Relaxed structures from a DFT study of an adlayer of N(CH3)2 on Si-terminated Mo5Si3(110)

They can include metastable forms and reference structures, such as a clean host or a free molecule. Learned potentials proposed many of the starting structures, and made any amorphous part.

A slab (C2H6Mo30NSi24), relaxed in rev-vdW-DF2 with the first 21 atoms held:
63
Lattice="10.0396 0 0 -0.743 10.012 0 0 0 25" pbc="T T F"
Si 9.141 0.834 6
Si 7.344 2.503 6
Si 5.547 4.172 6
Si 3.75 5.84 6
Si 1.953 7.509 6
Si 0.156 9.178 6
Mo 6.842 0.161 7.01
Mo 1.4 1.508 7.01
Mo 3.248 3.498 7.01
Mo 7.846 4.845 7.01
Mo -0.346 6.835 7.01
Mo 4.251 8.183 7.01
Si 4.121 0.834 7.129
Si 0.527 4.172 7.129
Si 6.973 7.509 7.129
Mo 8.93 2.409 8.058
Mo 5.758 2.597 8.058
Mo 5.335 5.746 8.058
Mo 2.164 5.935 8.058
Mo 1.741 9.083 8.058
Mo 8.61 9.272 8.058
Mo 5.002 0.017 9.429
Si 0.773 0.831 9.385
Si 7.47 0.838 9.385
Mo 3.241 1.652 9.429
Mo 1.415 3.347 9.396
Si 3.877 4.174 9.385
Si 7.226 4.178 9.406
Mo -0.365 5 9.443
Mo 7.864 6.681 9.443
Si 0.273 7.503 9.406
Si 3.622 7.507 9.385
Mo 6.084 8.334 9.395
Mo 8.926 2.445 10.744
Mo 5.758 2.597 10.732
Mo 5.372 5.745 10.743
Mo 2.127 5.936 10.744
Mo 1.741 9.084 10.732
Mo 8.613 9.236 10.744
Mo 6.831 0.158 11.734
Mo 1.412 1.511 11.734
Mo 3.247 3.486 11.734
Si 0.604 4.1 11.734
Si 6.895 7.581 11.733
Mo 4.253 8.195 11.734
Si 4.121 0.834 11.842
Mo 7.882 4.883 11.931
Mo -0.383 6.797 11.931
Si 9.141 0.835 12.743
Si 3.75 5.841 12.743
Si 7.341 2.483 12.776
Si 5.527 4.168 12.776
Si 1.972 7.513 12.776
Si 0.158 9.198 12.776
N 8.768 5.841 13.683
H 7.201 7.273 14.046
H 0.292 4.407 14.05
C 9.625 5.05 14.593
C 7.909 6.632 14.591
H 8.999 4.402 15.232
H 0.172 5.728 15.239
H 7.324 5.956 15.239
H 8.534 7.283 15.228

A slab (C4H12Mo30N2Si24), relaxed in rev-vdW-DF2 with the first 21 atoms held:
72
Lattice="10.0396 0 0 -0.743 10.012 0 0 0 25" pbc="T T F"
Si 9.141 0.834 6
Si 7.344 2.503 6
Si 5.547 4.172 6
Si 3.75 5.84 6
Si 1.953 7.509 6
Si 0.156 9.178 6
Mo 6.842 0.161 7.01
Mo 1.4 1.508 7.01
Mo 3.248 3.498 7.01
Mo 7.846 4.845 7.01
Mo -0.346 6.835 7.01
Mo 4.251 8.183 7.01
Si 4.121 0.834 7.129
Si 0.527 4.172 7.129
Si 6.973 7.509 7.129
Mo 8.93 2.409 8.058
Mo 5.758 2.597 8.058
Mo 5.335 5.746 8.058
Mo 2.164 5.935 8.058
Mo 1.741 9.083 8.058
Mo 8.61 9.272 8.058
Mo 5.016 0.002 9.43
Si 0.78 0.84 9.419
Si 7.462 0.829 9.419
Mo 3.227 1.667 9.43
Mo 1.421 3.341 9.436
Si 3.874 4.164 9.404
Si 7.214 4.163 9.387
Mo -0.36 4.998 9.382
Mo 7.86 6.682 9.382
Si 0.286 7.518 9.387
Si 3.626 7.517 9.404
Mo 6.079 8.34 9.436
Mo 5.32 5.762 10.739
Mo 2.18 5.919 10.739
Mo 8.946 2.396 10.75
Mo 5.74 2.58 10.764
Mo 1.76 9.101 10.764
Mo 8.594 9.284 10.75
Si 4.122 0.834 11.703
Si 0.443 4.255 11.7
Mo 7.854 4.849 11.723
Mo -0.354 6.832 11.724
Si 7.057 7.426 11.699
Mo 3.179 3.505 11.914
Mo 4.321 8.177 11.913
Mo 6.794 0.119 11.957
Mo 1.449 1.55 11.957
Si 9.141 0.834 12.787
Si 7.342 2.524 12.779
Si 5.568 4.19 12.755
Si 3.75 5.84 12.806
Si 1.932 7.491 12.755
Si 0.158 9.157 12.779
N 2.223 2.68 13.686
N 5.277 9 13.685
H 0.38 3.771 13.961
H 7.121 7.91 13.959
H 4.098 1.803 14.141
H 3.404 9.88 14.143
C 1.244 3.399 14.527
C 6.257 8.28 14.525
C 3.193 2.135 14.65
C 4.309 9.544 14.651
H 1.728 4.263 15.021
H 5.773 7.415 15.017
H 5.495 0.37 15.222
H 2.752 1.294 15.218
H 0.857 2.714 15.304
H 6.643 8.962 15.304
H 3.487 2.925 15.367
H 4.013 8.753 15.364

A slab (C4H12Mo30N2Si24), relaxed in rev-vdW-DF2 with the first 21 atoms held:
72
Lattice="10.0396 0 0 -0.743 10.012 0 0 0 25" pbc="T T F"
Si 9.141 0.834 6
Si 7.344 2.503 6
Si 5.547 4.172 6
Si 3.75 5.84 6
Si 1.953 7.509 6
Si 0.156 9.178 6
Mo 6.842 0.161 7.01
Mo 1.4 1.508 7.01
Mo 3.248 3.498 7.01
Mo 7.846 4.845 7.01
Mo -0.346 6.835 7.01
Mo 4.251 8.183 7.01
Si 4.121 0.834 7.129
Si 0.527 4.172 7.129
Si 6.973 7.509 7.129
Mo 8.93 2.409 8.058
Mo 5.758 2.597 8.058
Mo 5.335 5.746 8.058
Mo 2.164 5.935 8.058
Mo 1.741 9.083 8.058
Mo 8.61 9.272 8.058
Mo 4.996 0.009 9.424
Si 0.769 0.837 9.384
Si 7.473 0.832 9.384
Mo 3.247 1.66 9.424
Mo 1.415 3.35 9.388
Si 3.883 4.197 9.387
Si 7.215 4.19 9.408
Si 0.285 7.491 9.408
Si 3.616 7.484 9.387
Mo 6.085 8.331 9.388
Mo -0.361 4.998 9.451
Mo 7.861 6.683 9.451
Mo 8.928 2.444 10.744
Mo 5.768 2.581 10.717
Mo 1.732 9.1 10.717
Mo 8.612 9.237 10.744
Mo 5.371 5.748 10.797
Mo 2.129 5.932 10.797
Mo 6.828 0.154 11.733
Mo 1.415 1.515 11.733
Mo 3.256 3.467 11.718
Si 0.618 4.095 11.738
Si 6.883 7.586 11.739
Mo 4.244 8.214 11.718
Si 4.122 0.834 11.844
Mo 7.89 4.878 11.924
Mo -0.39 6.803 11.923
Si 9.141 0.834 12.745
Si 1.976 7.581 12.75
Si 7.345 2.478 12.775
Si 5.524 4.1 12.75
Si 0.155 9.203 12.775
Si 3.75 5.841 12.859
N 8.772 5.84 13.682
H 0.306 4.419 14.042
H 7.2 7.261 14.044
C 9.637 5.057 14.588
N 3.75 5.842 14.612
C 7.909 6.623 14.589
H 2.974 3.887 14.773
H 4.529 7.796 14.769
H 9.02 4.402 15.231
H 0.181 5.741 15.231
H 7.326 5.941 15.235
H 8.528 7.278 15.23
C 3.312 4.712 15.416
C 4.191 6.973 15.414
H 4.132 4.335 16.057
H 2.476 5.009 16.077
H 5.03 6.675 16.073
H 3.374 7.352 16.056

A slab (C4H12Mo30N2Si24), relaxed in rev-vdW-DF2 with the first 21 atoms held:
72
Lattice="10.0396 0 0 -0.743 10.012 0 0 0 25" pbc="T T F"
Si 9.141 0.834 6
Si 7.344 2.503 6
Si 5.547 4.172 6
Si 3.75 5.84 6
Si 1.953 7.509 6
Si 0.156 9.178 6
Mo 6.842 0.161 7.01
Mo 1.4 1.508 7.01
Mo 3.248 3.498 7.01
Mo 7.846 4.845 7.01
Mo -0.346 6.835 7.01
Mo 4.251 8.183 7.01
Si 4.121 0.834 7.129
Si 0.527 4.172 7.129
Si 6.973 7.509 7.129
Mo 8.93 2.409 8.058
Mo 5.758 2.597 8.058
Mo 5.335 5.746 8.058
Mo 2.164 5.935 8.058
Mo 1.741 9.083 8.058
Mo 8.61 9.272 8.058
Mo 5.003 0.009 9.4
Si 0.773 0.828 9.42
Si 7.477 0.824 9.389
Mo 3.228 1.659 9.435
Mo 1.416 3.338 9.439
Si 3.874 4.16 9.398
Si 7.219 4.167 9.379
Mo -0.351 5.007 9.391
Mo 7.848 6.689 9.418
Si 0.29 7.534 9.379
Si 3.608 7.519 9.388
Mo 6.09 8.325 9.433
Mo 8.954 2.422 10.725
Mo 5.724 2.6 10.745
Mo 5.34 5.751 10.73
Mo 2.184 5.885 10.729
Mo 1.73 9.114 10.802
Mo 8.604 9.248 10.777
Mo 6.826 0.15 11.736
Si 4.182 0.766 11.73
Si 0.463 4.23 11.729
Mo 7.852 4.856 11.722
Mo -0.353 6.799 11.691
Mo 4.269 8.182 11.734
Si 6.986 7.503 11.843
Mo 1.434 1.538 11.933
Mo 3.217 3.454 11.906
Si 9.116 0.88 12.724
Si 7.335 2.506 12.746
Si 1.943 7.451 12.728
Si 5.57 4.186 12.773
Si 3.759 5.855 12.773
Si 0.099 9.156 12.926
N 2.378 2.542 13.688
H 3.968 1.135 14.045
H 0.799 3.956 14.049
H -0.459 6.787 14.449
C 3.308 1.825 14.589
C 1.583 3.406 14.587
N -0.217 8.884 14.636
H 3.947 2.552 15.123
H 2.243 4.144 15.079
H 0.613 0.896 15.188
C 9.396 7.599 15.17
H 2.75 1.236 15.337
H 1.092 2.807 15.374
H 8.312 7.605 15.396
C -0.363 9.934 15.629
H 8.639 9.977 16.015
H -0.096 7.366 16.102
H 0.309 9.755 16.49

A slab (C4H12Mo30N2Si24), relaxed in rev-vdW-DF2 with the first 21 atoms held:
72
Lattice="10.0396 0 0 -0.743 10.012 0 0 0 25" pbc="T T F"
Si 9.141 0.834 6
Si 7.344 2.503 6
Si 5.547 4.172 6
Si 3.75 5.84 6
Si 1.953 7.509 6
Si 0.156 9.178 6
Mo 6.842 0.161 7.01
Mo 1.4 1.508 7.01
Mo 3.248 3.498 7.01
Mo 7.846 4.845 7.01
Mo -0.346 6.835 7.01
Mo 4.251 8.183 7.01
Si 4.121 0.834 7.129
Si 0.527 4.172 7.129
Si 6.973 7.509 7.129
Mo 8.93 2.409 8.058
Mo 5.758 2.597 8.058
Mo 5.335 5.746 8.058
Mo 2.164 5.935 8.058
Mo 1.741 9.083 8.058
Mo 8.61 9.272 8.058
Mo 4.998 0.016 9.417
Si 0.753 0.849 9.385
Si 7.478 0.869 9.382
Mo 3.238 1.65 9.433
Mo 1.409 3.349 9.403
Si 3.888 4.158 9.386
Si 7.211 4.155 9.418
Mo -0.37 4.993 9.434
Mo 7.861 6.673 9.432
Si 0.282 7.491 9.399
Si 3.626 7.507 9.381
Mo 6.093 8.346 9.389
Mo 5.36 5.756 10.724
Mo 2.13 5.94 10.744
Mo 1.742 9.083 10.73
Mo 8.632 9.22 10.716
Mo 8.918 2.444 10.83
Mo 5.75 2.57 10.823
Mo 6.825 0.105 11.681
Mo 1.422 1.505 11.727
Mo 3.232 3.489 11.729
Si 0.594 4.11 11.733
Si 6.907 7.57 11.72
Mo 4.253 8.188 11.73
Si 4.125 0.818 11.838
Mo 7.881 4.912 11.9
Mo -0.378 6.81 11.913
Si 9.114 0.737 12.713
Si 3.739 5.841 12.748
Si 5.538 4.255 12.751
Si 1.974 7.52 12.779
Si 0.163 9.198 12.779
Si 7.309 2.514 12.91
N 8.772 5.889 13.67
H 7.189 7.309 14.014
H 0.284 4.455 14.075
H 4.993 1.983 14.548
C -0.372 5.167 14.597
C 7.901 6.68 14.566
N 7.083 2.307 14.655
H 9.146 2.434 15.115
H 0.272 5.887 15.135
H 5.92 0.587 15.173
C 5.859 1.695 15.161
H 7.319 6.001 15.216
H 8.515 7.345 15.2
H 9.068 4.613 15.338
C 8.216 2.007 15.515
H 8.372 0.913 15.63
H 5.675 2.042 16.193
H 8.046 2.429 16.523

A slab (C6H18Mo30N3Si24), relaxed in rev-vdW-DF2 with the first 21 atoms held:
81
Lattice="10.0396 0 0 -0.743 10.012 0 0 0 25" pbc="T T F"
Si 9.141 0.834 6
Si 7.344 2.503 6
Si 5.547 4.172 6
Si 3.75 5.84 6
Si 1.953 7.509 6
Si 0.156 9.178 6
Mo 6.842 0.161 7.01
Mo 1.4 1.508 7.01
Mo 3.248 3.498 7.01
Mo 7.846 4.845 7.01
Mo -0.346 6.835 7.01
Mo 4.251 8.183 7.01
Si 4.121 0.834 7.129
Si 0.527 4.172 7.129
Si 6.973 7.509 7.129
Mo 8.93 2.409 8.058
Mo 5.758 2.597 8.058
Mo 5.335 5.746 8.058
Mo 2.164 5.935 8.058
Mo 1.741 9.083 8.058
Mo 8.61 9.272 8.058
Mo 5.01 0.001 9.432
Si 0.771 0.824 9.433
Si 7.471 0.818 9.422
Mo 3.224 1.659 9.42
Mo 1.417 3.333 9.434
Si 3.88 4.156 9.396
Si 7.216 4.162 9.383
Mo -0.352 5.006 9.378
Mo 7.856 6.682 9.373
Si 0.292 7.54 9.383
Si 3.607 7.53 9.403
Mo 6.078 8.338 9.443
Mo 8.937 2.407 10.742
Mo 5.323 5.765 10.735
Mo 2.192 5.902 10.724
Mo 5.741 2.582 10.764
Mo 1.75 9.095 10.824
Mo 8.59 9.265 10.8
Si 4.105 0.841 11.699
Si 0.451 4.243 11.699
Mo 7.858 4.842 11.715
Mo -0.339 6.805 11.688
Si 7.073 7.414 11.708
Mo 6.771 0.128 11.947
Mo 3.184 3.494 11.89
Mo 4.317 8.172 11.893
Mo 1.437 1.537 11.952
Si 5.571 4.2 12.749
Si 1.923 7.427 12.74
Si 9.127 0.872 12.756
Si 7.332 2.525 12.787
Si 3.752 5.833 12.801
Si 0.103 9.138 12.938
N 2.272 2.711 13.691
N 5.236 9.012 13.678
H 0.399 3.741 13.981
H 7.08 7.938 13.955
H 4.179 1.879 14.125
H 3.363 9.911 14.117
C 1.328 3.496 14.515
H 9.467 6.83 14.527
C 6.215 8.304 14.523
C 3.301 2.262 14.647
C 4.253 9.547 14.634
N -0.159 8.902 14.667
H 1.8 4.442 14.844
H 5.741 7.438 15.023
H 5.438 0.353 15.236
H 0.818 0.91 15.161
H 2.912 1.486 15.33
H 3.632 3.124 15.256
C -0.408 7.609 15.287
H 3.931 8.741 15.321
H 6.601 8.997 15.296
H 1.043 2.924 15.416
C -0.068 9.957 15.658
H 0.444 7.294 15.923
H 8.733 7.662 15.931
H 9.788 0.002 16.262
H 0.774 9.779 16.357

A slab (C6H18Mo30N3Si24), relaxed in rev-vdW-DF2 with the first 21 atoms held:
81
Lattice="10.0396 0 0 -0.743 10.012 0 0 0 25" pbc="T T F"
Si 9.141 0.834 6
Si 7.344 2.503 6
Si 5.547 4.172 6
Si 3.75 5.84 6
Si 1.953 7.509 6
Si 0.156 9.178 6
Mo 6.842 0.161 7.01
Mo 1.4 1.508 7.01
Mo 3.248 3.498 7.01
Mo 7.846 4.845 7.01
Mo -0.346 6.835 7.01
Mo 4.251 8.183 7.01
Si 4.121 0.834 7.129
Si 0.527 4.172 7.129
Si 6.973 7.509 7.129
Mo 8.93 2.409 8.058
Mo 5.758 2.597 8.058
Mo 5.335 5.746 8.058
Mo 2.164 5.935 8.058
Mo 1.741 9.083 8.058
Mo 8.61 9.272 8.058
Mo 5.004 0.015 9.42
Si 0.747 0.826 9.386
Si 7.495 0.842 9.386
Mo 3.239 1.654 9.42
Mo 1.412 3.349 9.381
Si 3.879 4.199 9.386
Si 7.227 4.179 9.408
Si 0.272 7.501 9.408
Si 3.62 7.481 9.386
Mo 6.087 8.331 9.381
Mo -0.36 4.995 9.458
Mo 7.859 6.685 9.458
Mo 5.751 2.59 10.704
Mo 1.748 9.09 10.703
Mo 8.933 2.442 10.8
Mo 5.369 5.752 10.799
Mo 2.13 5.928 10.799
Mo 8.605 9.237 10.8
Mo 6.807 0.161 11.716
Mo 1.435 1.506 11.717
Mo 3.252 3.463 11.716
Si 0.624 4.081 11.743
Si 6.875 7.598 11.744
Mo 4.247 8.216 11.717
Si 4.121 0.834 11.845
Mo 7.883 4.885 11.913
Mo -0.384 6.794 11.914
Si 7.278 2.469 12.748
Si 5.518 4.105 12.748
Si 1.981 7.576 12.747
Si 0.22 9.211 12.748
Si 9.14 0.833 12.861
Si 3.748 5.84 12.862
N 8.77 5.838 13.678
H 0.287 4.401 14.037
H 7.215 7.277 14.039
N 9.138 0.832 14.617
C 9.624 5.047 14.583
N 3.735 5.838 14.618
C 7.915 6.628 14.584
H 0.987 1.752 14.774
H 2.97 3.88 14.764
H 4.494 7.797 14.781
H 6.504 9.927 14.767
H 8.998 4.398 15.224
H 0.178 5.721 15.23
H 7.319 5.953 15.228
H 8.542 7.273 15.229
C 8.045 0.305 15.417
C 0.192 1.352 15.421
C 3.305 4.702 15.415
C 4.175 6.964 15.425
H 0.633 0.562 16.06
H 7.607 1.088 16.066
H 9.873 2.163 16.084
H 4.128 4.321 16.051
H 2.468 4.989 16.08
H 5.027 6.671 16.07
H 3.363 7.329 16.083
H 7.659 9.496 16.069

A slab (C6H18Mo30N3Si24), relaxed in rev-vdW-DF2 with the first 21 atoms held:
81
Lattice="10.0396 0 0 -0.743 10.012 0 0 0 25" pbc="T T F"
Si 9.141 0.834 6
Si 7.344 2.503 6
Si 5.547 4.172 6
Si 3.75 5.84 6
Si 1.953 7.509 6
Si 0.156 9.178 6
Mo 6.842 0.161 7.01
Mo 1.4 1.508 7.01
Mo 3.248 3.498 7.01
Mo 7.846 4.845 7.01
Mo -0.346 6.835 7.01
Mo 4.251 8.183 7.01
Si 4.121 0.834 7.129
Si 0.527 4.172 7.129
Si 6.973 7.509 7.129
Mo 8.93 2.409 8.058
Mo 5.758 2.597 8.058
Mo 5.335 5.746 8.058
Mo 2.164 5.935 8.058
Mo 1.741 9.083 8.058
Mo 8.61 9.272 8.058
Mo 5.009 0.001 9.436
Si 0.776 0.821 9.422
Si 7.467 0.823 9.407
Mo 3.224 1.658 9.425
Mo 1.419 3.334 9.433
Si 3.876 4.157 9.409
Si 7.212 4.164 9.382
Mo -0.354 5.004 9.374
Mo 7.859 6.682 9.368
Si 0.295 7.54 9.384
Si 3.613 7.527 9.417
Mo 6.078 8.338 9.44
Mo 8.935 2.407 10.73
Mo 5.325 5.76 10.747
Mo 2.188 5.909 10.735
Mo 5.74 2.576 10.766
Mo 1.749 9.101 10.827
Mo 8.596 9.266 10.784
Si 4.105 0.838 11.708
Si 0.445 4.239 11.691
Mo 7.853 4.847 11.714
Mo -0.335 6.804 11.689
Si 7.083 7.418 11.695
Mo 6.832 0.096 11.906
Mo 1.386 1.561 11.929
Mo 3.199 3.455 11.925
Mo 4.296 8.215 11.933
Si 9.122 0.877 12.75
Si 7.344 2.525 12.764
Si 5.566 4.179 12.774
Si 3.75 5.833 12.783
Si 1.928 7.45 12.756
Si 0.076 9.129 12.942
N 2.178 2.665 13.686
N 5.36 9.046 13.671
H 0.844 4.347 13.927
H 6.635 7.321 13.93
H 5.076 0.813 14.137
H 3.171 0.883 14.25
C 1.399 3.606 14.517
H -0.407 6.784 14.538
C 6.16 8.128 14.504
C 4.723 9.945 14.643
C 2.964 1.876 14.654
N -0.216 8.891 14.671
H 3.911 2.391 14.899
H 6.954 8.692 15.025
H 0.667 3.061 15.141
H 0.451 0.915 15.189
H 2.084 4.165 15.182
H 3.908 9.43 15.187
C -0.356 7.58 15.294
H 5.505 7.649 15.257
H 6.215 0.281 15.379
H 2.404 1.745 15.594
C -0.334 9.942 15.666
H 8.756 7.541 15.896
H 0.494 7.363 15.971
H 8.741 9.867 16.204
H 0.473 9.87 16.423

A slab (C6H18Mo30N3Si24), relaxed in rev-vdW-DF2 with the first 21 atoms held:
81
Lattice="10.0396 0 0 -0.743 10.012 0 0 0 25" pbc="T T F"
Si 9.141 0.834 6
Si 7.344 2.503 6
Si 5.547 4.172 6
Si 3.75 5.84 6
Si 1.953 7.509 6
Si 0.156 9.178 6
Mo 6.842 0.161 7.01
Mo 1.4 1.508 7.01
Mo 3.248 3.498 7.01
Mo 7.846 4.845 7.01
Mo -0.346 6.835 7.01
Mo 4.251 8.183 7.01
Si 4.121 0.834 7.129
Si 0.527 4.172 7.129
Si 6.973 7.509 7.129
Mo 8.93 2.409 8.058
Mo 5.758 2.597 8.058
Mo 5.335 5.746 8.058
Mo 2.164 5.935 8.058
Mo 1.741 9.083 8.058
Mo 8.61 9.272 8.058
Mo 5.002 0.011 9.394
Si 0.762 0.841 9.422
Si 7.485 0.845 9.393
Mo 3.233 1.658 9.444
Mo 1.414 3.339 9.447
Si 7.212 4.144 9.381
Si 3.885 4.151 9.399
Mo -0.352 5.005 9.383
Mo 7.842 6.68 9.414
Si 0.295 7.53 9.377
Si 3.606 7.524 9.386
Mo 6.096 8.334 9.429
Mo 5.332 5.766 10.716
Mo 2.182 5.887 10.728
Mo 8.951 2.427 10.779
Mo 5.723 2.596 10.8
Mo 1.735 9.118 10.804
Mo 8.62 9.234 10.759
Mo 6.842 0.143 11.726
Si 4.197 0.76 11.739
Si 0.447 4.238 11.732
Mo 7.84 4.874 11.704
Mo -0.354 6.8 11.688
Mo 4.277 8.188 11.73
Si 6.986 7.506 11.844
Mo 1.434 1.527 11.93
Mo 3.202 3.459 11.895
Si 9.112 0.812 12.709
Si 5.571 4.25 12.748
Si 1.947 7.452 12.725
Si 3.755 5.86 12.769
Si 7.341 2.507 12.866
Si 0.109 9.142 12.929
N 2.37 2.552 13.686
H 3.966 1.158 14.046
H 0.784 3.959 14.038
H -0.421 6.774 14.461
C 3.312 1.857 14.586
N 7.417 2.523 14.623
C 1.57 3.413 14.58
N -0.18 8.868 14.646
H 8.217 4.47 14.721
H 6.648 0.573 14.835
H 3.956 2.6 15.093
H 2.222 4.159 15.074
H 0.612 0.885 15.181
C -0.55 7.576 15.204
H 2.771 1.283 15.357
H 1.079 2.812 15.367
C 7.83 3.687 15.391
C 6.903 1.447 15.453
H 8.427 7.575 15.521
C -0.263 9.915 15.648
H 5.995 1.768 16.001
H 6.987 4.117 15.967
H 8.626 3.41 16.108
H 0.076 7.337 16.086
H 8.789 9.904 16.147
H 7.652 1.137 16.205
H 0.507 9.777 16.432

A slab (C8H24Mo30N4Si24), relaxed in rev-vdW-DF2 with the first 21 atoms held:
90
Lattice="10.0396 0 0 -0.743 10.012 0 0 0 25" pbc="T T F"
Si 9.141 0.834 6
Si 7.344 2.503 6
Si 5.547 4.172 6
Si 3.75 5.84 6
Si 1.953 7.509 6
Si 0.156 9.178 6
Mo 6.842 0.161 7.01
Mo 1.4 1.508 7.01
Mo 3.248 3.498 7.01
Mo 7.846 4.845 7.01
Mo -0.346 6.835 7.01
Mo 4.251 8.183 7.01
Si 4.121 0.834 7.129
Si 0.527 4.172 7.129
Si 6.973 7.509 7.129
Mo 8.93 2.409 8.058
Mo 5.758 2.597 8.058
Mo 5.335 5.746 8.058
Mo 2.164 5.935 8.058
Mo 1.741 9.083 8.058
Mo 8.61 9.272 8.058
Mo 5.013 0.008 9.423
Si 0.76 0.836 9.437
Si 7.482 0.833 9.437
Mo 3.23 1.661 9.423
Mo 1.418 3.335 9.44
Si 3.897 4.143 9.395
Si 7.208 4.139 9.378
Mo -0.349 5.007 9.368
Mo 7.848 6.674 9.368
Si 0.291 7.542 9.378
Si 3.602 7.537 9.395
Mo 6.082 8.346 9.44
Mo 5.312 5.78 10.719
Mo 2.187 5.901 10.72
Mo 8.939 2.425 10.793
Mo 5.747 2.588 10.825
Mo 1.753 9.093 10.825
Mo 8.6 9.256 10.793
Si 4.121 0.834 11.697
Si 0.437 4.253 11.707
Mo 7.843 4.869 11.678
Mo -0.344 6.811 11.678
Si 7.063 7.427 11.707
Mo 6.787 0.145 11.949
Mo 1.456 1.523 11.949
Mo 3.182 3.497 11.871
Mo 4.317 8.184 11.871
Si 9.141 0.834 12.739
Si 5.58 4.263 12.734
Si 1.92 7.417 12.734
Si 3.75 5.84 12.792
Si 7.383 2.545 12.94
Si 0.116 9.136 12.94
N 2.314 2.702 13.687
N 5.185 8.98 13.687
H 0.444 3.724 13.976
H 7.052 7.954 13.977
H 4.215 1.841 14.108
H 3.286 9.846 14.106
C 1.37 3.479 14.514
H 8.11 4.847 14.498
H 9.408 6.837 14.492
C 6.127 8.201 14.515
C 3.355 2.263 14.634
C 4.144 9.422 14.633
N 7.655 2.792 14.669
N -0.159 8.887 14.668
H 1.837 4.425 14.853
H 5.657 7.257 14.854
H 7.376 0.785 15.187
H 0.88 0.878 15.191
H 3.718 3.14 15.206
H 3.78 8.547 15.206
C 7.908 4.091 15.272
C -0.416 7.588 15.268
H 5.279 0.152 15.351
H 2.966 1.521 15.353
H 1.08 2.898 15.41
H 6.418 8.781 15.411
C 7.463 1.764 15.672
C 0.048 9.91 15.672
H 8.785 4.034 15.945
H 7.042 4.441 15.872
H 0.452 7.229 15.858
H 8.752 7.649 15.949
H 6.553 1.951 16.278
H 0.963 9.716 16.27
H 8.322 1.732 16.369
H 9.236 9.945 16.378

A slab (C8H24Mo30N4Si24), relaxed in rev-vdW-DF2 with the first 21 atoms held:
90
Lattice="10.0396 0 0 -0.743 10.012 0 0 0 25" pbc="T T F"
Si 9.141 0.834 6
Si 7.344 2.503 6
Si 5.547 4.172 6
Si 3.75 5.84 6
Si 1.953 7.509 6
Si 0.156 9.178 6
Mo 6.842 0.161 7.01
Mo 1.4 1.508 7.01
Mo 3.248 3.498 7.01
Mo 7.846 4.845 7.01
Mo -0.346 6.835 7.01
Mo 4.251 8.183 7.01
Si 4.121 0.834 7.129
Si 0.527 4.172 7.129
Si 6.973 7.509 7.129
Mo 8.93 2.409 8.058
Mo 5.758 2.597 8.058
Mo 5.335 5.746 8.058
Mo 2.164 5.935 8.058
Mo 1.741 9.083 8.058
Mo 8.61 9.272 8.058
Mo 5.012 0.008 9.418
Si 0.789 0.828 9.405
Si 7.458 0.853 9.416
Mo 3.231 1.661 9.438
Mo 1.419 3.343 9.445
Si 7.203 4.143 9.38
Si 3.875 4.161 9.417
Mo -0.362 4.995 9.358
Mo 7.86 6.686 9.369
Si 0.308 7.526 9.38
Si 3.609 7.514 9.422
Mo 6.073 8.343 9.432
Mo 5.323 5.764 10.727
Mo 8.588 9.284 10.718
Mo 8.943 2.419 10.784
Mo 5.753 2.578 10.826
Mo 2.153 5.918 10.793
Mo 1.757 9.095 10.825
Si 4.142 0.817 11.706
Si 0.402 4.282 11.699
Mo 7.829 4.88 11.683
Mo -0.377 6.846 11.682
Si 7.046 7.447 11.686
Mo 6.842 0.109 11.914
Mo 1.404 1.575 11.885
Mo 3.212 3.446 11.919
Mo 4.286 8.212 11.93
Si 9.15 0.791 12.743
Si 3.788 5.834 12.74
Si 0.1 9.147 12.743
Si 5.573 4.218 12.759
Si 7.434 2.559 12.943
Si 1.913 7.438 12.949
N 2.144 2.614 13.66
N 5.348 9.052 13.685
H 0.889 4.348 13.924
H 6.627 7.33 13.92
H 3.199 0.848 14.102
H 5.209 0.888 14.257
C 1.349 3.53 14.495
H 7.845 4.91 14.549
C 6.207 8.164 14.499
C 2.779 1.707 14.622
H -0.395 6.855 14.573
N 7.723 2.8 14.677
N 1.698 7.157 14.686
C 4.604 9.889 14.652
H 7.054 8.727 14.934
H 3.621 9.451 14.878
H 0.543 2.974 15.008
H 7.878 0.769 15.2
H 3.575 2.225 15.194
H 3.737 7.214 15.182
H 2.023 1.326 15.337
H 2.005 3.995 15.256
C 7.824 4.112 15.303
C 0.407 6.93 15.322
H 5.629 7.72 15.328
H 5.157 9.973 15.6
C 7.892 1.757 15.671
C 2.764 7.099 15.669
H 8.753 4.175 15.901
H 0.431 5.989 15.904
H 6.971 4.301 15.986
H 0.152 7.751 16.022
H 8.863 1.867 16.195
H 2.762 6.124 16.196
H 7.096 1.802 16.441
H 2.647 7.889 16.438
